Relaxed structures from a DFT study of NH adsorbed on Si-terminated IrSi(011) (axes b < a < c)

They can include metastable forms and reference structures, such as a clean host or a free molecule. Learned potentials proposed many of the starting structures, and made any amorphous part.

A slab (HIr48NSi48), relaxed in rev-vdW-DF2 with the first 48 atoms held:
98
Lattice="13.176 0 0 -5.5698 11.9409 0 0 0 22.5" pbc="T T F"
Si 6.923 2.416 6
Si -0.296 2.818 6
Si 2.237 5.401 6
Si 8.194 5.803 6
Si -2.449 8.386 6
Si 3.507 8.788 6
Si 6.04 11.371 6
Si -1.179 11.774 6
Ir 0.398 0.6 6.788
Ir 4.62 2.107 6.788
Ir 8.888 3.585 6.788
Ir -0.066 5.092 6.788
Ir 4.201 6.571 6.788
Ir 8.423 8.078 6.788
Ir -0.485 9.556 6.788
Ir 3.737 11.063 6.788
Ir 6.696 0.194 7.05
Ir 10.963 1.672 7.05
Ir 2.009 3.179 7.05
Ir 6.277 4.657 7.05
Ir -2.677 6.164 7.05
Ir 1.59 7.643 7.05
Ir 5.812 9.15 7.05
Ir -3.096 10.628 7.05
Si 2.703 0.961 7.837
Si 8.66 1.364 7.837
Si 11.193 3.947 7.837
Si 3.973 4.349 7.837
Si 6.506 6.932 7.837
Si -0.713 7.334 7.837
Si 1.82 9.917 7.837
Si 7.777 10.319 7.837
Si 12.434 0.724 8.916
Si 5.215 1.126 8.916
Si 7.747 3.709 8.916
Si 0.528 4.111 8.916
Si 3.061 6.694 8.916
Si 9.018 7.096 8.916
Si -1.625 9.68 8.916
Si 4.331 10.082 8.916
Ir 10.131 0.415 9.704
Ir 1.222 1.894 9.704
Ir 5.444 3.401 9.704
Ir 9.712 4.879 9.704
Ir 0.758 6.386 9.704
Ir 5.025 7.864 9.704
Ir -3.929 9.371 9.704
Ir 0.339 10.849 9.704
Ir 7.524 1.501 9.904
Ir -1.379 2.973 9.912
Ir 2.836 4.484 9.91
Ir 7.111 5.956 9.908
Ir 2.435 8.949 9.896
Ir 6.637 10.457 9.909
Ir -2.263 11.925 9.906
Ir -1.821 7.512 9.974
Si 3.513 2.265 10.735
Si 9.503 2.645 10.746
Si -1.163 5.249 10.736
Si 4.818 5.633 10.732
Si 7.307 8.237 10.735
Si 0.159 8.647 10.738
Si 2.632 11.224 10.745
Si -4.563 11.609 10.737
Si 0.101 2.127 11.883
Si 6.137 2.47 11.881
Si 8.583 5.107 11.884
Si 1.446 5.455 11.876
Si 3.897 8.088 11.874
Si -3.296 8.435 11.859
Si -0.776 11.065 11.862
Si 5.248 11.443 11.887
Ir 1.57 7.818 12.523
Ir 6.844 0.247 12.561
Ir 10.969 1.836 12.591
Ir 2.165 3.247 12.581
Ir 6.28 4.815 12.578
Ir -2.531 6.213 12.559
Ir 5.954 9.223 12.576
Ir -3.098 10.78 12.566
Ir 4.195 1.312 12.788
Ir 8.365 2.864 12.803
Ir -0.483 4.312 12.798
Ir 3.677 5.845 12.785
Ir 7.984 7.297 12.798
Ir -1.102 8.785 12.776
Ir 3.315 10.27 12.803
Ir 7.483 11.825 12.801
Si 9.082 0.62 13.413
Si 1.862 1.036 13.405
Si 4.411 3.599 13.412
Si 10.345 4.028 13.414
Si -0.258 6.588 13.434
Si 5.645 7.01 13.413
Si 8.195 9.585 13.42
Si 1.048 9.965 13.564
N -0.339 9.653 14.549
H -0.871 10.498 14.799

A slab (HIr48NSi48), relaxed in rev-vdW-DF2 with the first 48 atoms held:
98
Lattice="13.176 0 0 -5.5698 11.9409 0 0 0 22.5" pbc="T T F"
Si 6.923 2.416 6
Si -0.296 2.818 6
Si 2.237 5.401 6
Si 8.194 5.803 6
Si -2.449 8.386 6
Si 3.507 8.788 6
Si 6.04 11.371 6
Si -1.179 11.774 6
Ir 0.398 0.6 6.788
Ir 4.62 2.107 6.788
Ir 8.888 3.585 6.788
Ir -0.066 5.092 6.788
Ir 4.201 6.571 6.788
Ir 8.423 8.078 6.788
Ir -0.485 9.556 6.788
Ir 3.737 11.063 6.788
Ir 6.696 0.194 7.05
Ir 10.963 1.672 7.05
Ir 2.009 3.179 7.05
Ir 6.277 4.657 7.05
Ir -2.677 6.164 7.05
Ir 1.59 7.643 7.05
Ir 5.812 9.15 7.05
Ir -3.096 10.628 7.05
Si 2.703 0.961 7.837
Si 8.66 1.364 7.837
Si 11.193 3.947 7.837
Si 3.973 4.349 7.837
Si 6.506 6.932 7.837
Si -0.713 7.334 7.837
Si 1.82 9.917 7.837
Si 7.777 10.319 7.837
Si 12.434 0.724 8.916
Si 5.215 1.126 8.916
Si 7.747 3.709 8.916
Si 0.528 4.111 8.916
Si 3.061 6.694 8.916
Si 9.018 7.096 8.916
Si -1.625 9.68 8.916
Si 4.331 10.082 8.916
Ir 10.131 0.415 9.704
Ir 1.222 1.894 9.704
Ir 5.444 3.401 9.704
Ir 9.712 4.879 9.704
Ir 0.758 6.386 9.704
Ir 5.025 7.864 9.704
Ir -3.929 9.371 9.704
Ir 0.339 10.849 9.704
Ir 7.516 1.505 9.908
Ir 11.791 2.966 9.929
Ir 2.836 4.489 9.907
Ir 7.107 5.951 9.918
Ir -1.851 7.47 9.912
Ir 2.429 8.942 9.926
Ir 6.639 10.452 9.903
Ir -2.267 11.925 9.914
Si 3.506 2.27 10.723
Si -1.18 5.252 10.724
Si 7.324 8.232 10.719
Si 0.131 8.613 10.743
Si 2.65 11.233 10.708
Si -4.563 11.601 10.737
Si 9.501 2.648 10.759
Si 4.816 5.626 10.753
Si 6.097 2.5 11.841
Si 5.237 11.415 11.834
Si 0.061 2.099 11.875
Si 8.563 5.044 11.878
Si 1.424 5.456 11.877
Si 3.887 8.056 11.877
Si -3.252 8.436 11.877
Si -0.821 11.067 11.877
Ir 6.788 0.217 12.521
Ir 5.944 9.2 12.539
Ir 10.924 1.77 12.626
Ir 2.125 3.238 12.552
Ir 6.25 4.815 12.624
Ir -2.561 6.205 12.554
Ir 1.576 7.779 12.602
Ir -3.11 10.777 12.589
Ir 3.298 10.274 12.749
Ir 4.168 1.333 12.783
Ir 8.351 2.851 12.805
Ir -0.527 4.29 12.774
Ir 3.653 5.839 12.807
Ir 7.981 7.274 12.77
Ir -1.017 8.83 12.795
Ir 7.467 11.8 12.795
Si 1.832 1.032 13.41
Si 4.375 3.598 13.419
Si 10.325 3.988 13.441
Si -0.313 6.568 13.405
Si 5.643 7.005 13.424
Si 8.191 9.55 13.403
Si 0.985 9.964 13.415
Si 9.298 0.444 13.729
N 7.764 1.212 14.116
H 7.25 1.417 14.973

A slab (HIr48NSi48), relaxed in rev-vdW-DF2 with the first 48 atoms held:
98
Lattice="13.176 0 0 -5.5698 11.9409 0 0 0 22.5" pbc="T T F"
Si 6.923 2.416 6
Si -0.296 2.818 6
Si 2.237 5.401 6
Si 8.194 5.803 6
Si -2.449 8.386 6
Si 3.507 8.788 6
Si 6.04 11.371 6
Si -1.179 11.774 6
Ir 0.398 0.6 6.788
Ir 4.62 2.107 6.788
Ir 8.888 3.585 6.788
Ir -0.066 5.092 6.788
Ir 4.201 6.571 6.788
Ir 8.423 8.078 6.788
Ir -0.485 9.556 6.788
Ir 3.737 11.063 6.788
Ir 6.696 0.194 7.05
Ir 10.963 1.672 7.05
Ir 2.009 3.179 7.05
Ir 6.277 4.657 7.05
Ir -2.677 6.164 7.05
Ir 1.59 7.643 7.05
Ir 5.812 9.15 7.05
Ir -3.096 10.628 7.05
Si 2.703 0.961 7.837
Si 8.66 1.364 7.837
Si 11.193 3.947 7.837
Si 3.973 4.349 7.837
Si 6.506 6.932 7.837
Si -0.713 7.334 7.837
Si 1.82 9.917 7.837
Si 7.777 10.319 7.837
Si 12.434 0.724 8.916
Si 5.215 1.126 8.916
Si 7.747 3.709 8.916
Si 0.528 4.111 8.916
Si 3.061 6.694 8.916
Si 9.018 7.096 8.916
Si -1.625 9.68 8.916
Si 4.331 10.082 8.916
Ir 10.131 0.415 9.704
Ir 1.222 1.894 9.704
Ir 5.444 3.401 9.704
Ir 9.712 4.879 9.704
Ir 0.758 6.386 9.704
Ir 5.025 7.864 9.704
Ir -3.929 9.371 9.704
Ir 0.339 10.849 9.704
Ir 7.522 1.499 9.909
Ir 2.833 4.486 9.904
Ir 7.11 5.96 9.912
Ir -1.851 7.485 9.898
Ir 2.426 8.946 9.904
Ir 6.637 10.455 9.91
Ir -2.262 11.927 9.909
Ir -1.351 3.022 9.985
Si 3.522 2.263 10.732
Si 9.494 2.655 10.732
Si -1.169 5.299 10.73
Si 4.814 5.634 10.735
Si 7.313 8.24 10.735
Si 0.13 8.622 10.742
Si 2.624 11.224 10.743
Si -4.555 11.595 10.739
Si 0.097 2.071 11.86
Si 6.124 2.478 11.881
Si 8.572 5.105 11.878
Si 1.412 5.465 11.869
Si 3.895 8.095 11.878
Si -3.253 8.445 11.877
Si -0.782 11.083 11.886
Si 5.243 11.42 11.885
Ir 2.153 3.24 12.537
Ir -2.525 6.22 12.512
Ir 6.838 0.263 12.589
Ir 10.94 1.808 12.556
Ir 6.269 4.822 12.581
Ir 1.581 7.798 12.559
Ir 5.954 9.217 12.584
Ir -3.09 10.787 12.582
Ir 4.189 1.329 12.801
Ir 8.351 2.866 12.789
Ir -0.523 4.218 12.769
Ir 3.656 5.845 12.781
Ir 7.985 7.296 12.79
Ir -1.027 8.828 12.799
Ir 3.3 10.276 12.795
Ir 7.481 11.813 12.803
Si 9.086 0.619 13.418
Si 1.86 1.035 13.418
Si 4.396 3.614 13.408
Si 10.315 4.028 13.419
Si 5.639 7.004 13.413
Si 8.21 9.573 13.417
Si 0.963 9.982 13.413
Si -0.31 6.652 13.54
N -0.022 5.299 14.562
H -0.733 5.112 15.279
